Relaxed crystal structures

Fe2RhB2 (P4/mbm), relaxed in r2SCAN:
{"group": "P4/mbm", "cell": {"a": 5.67, "c": 2.973}, "sites": [["Fe", "4g", 0.1664, 0.6664, 0], ["Rh", "2b", 0, 0, 0.5], ["B", "4h", 0.386, 0.886, 0.5]]}

CoRu2B2 (P4/mbm), relaxed in r2SCAN:
{"group": "P4/mbm", "cell": {"a": 5.317, "c": 3.405}, "sites": [["Ru", "4g", 0.1784, 0.6784, 0], ["Co", "2b", 0, 0, 0.5], ["B", "4h", 0.3768, 0.8768, 0.5]]}

CoOs2B2 (P4/mbm), relaxed in r2SCAN:
{"group": "P4/mbm", "cell": {"a": 5.305, "c": 3.461}, "sites": [["Os", "4g", 0.1814, 0.6814, 0], ["Co", "2b", 0, 0, 0.5], ["B", "4h", 0.3758, 0.8758, 0.5]]}

Fe2IrB2 (P4/mbm), relaxed in r2SCAN:
{"group": "P4/mbm", "cell": {"a": 5.533, "c": 3.208}, "sites": [["Fe", "4g", 0.1702, 0.6702, 0], ["Ir", "2b", 0, 0, 0.5], ["B", "4h", 0.3851, 0.8851, 0.5]]}

Ru2IrB2 (P4/mbm), relaxed in r2SCAN:
{"group": "P4/mbm", "cell": {"a": 5.461, "c": 3.569}, "sites": [["Ru", "4g", 0.1748, 0.6748, 0], ["Ir", "2b", 0, 0, 0.5], ["B", "4h", 0.382, 0.882, 0.5]]}
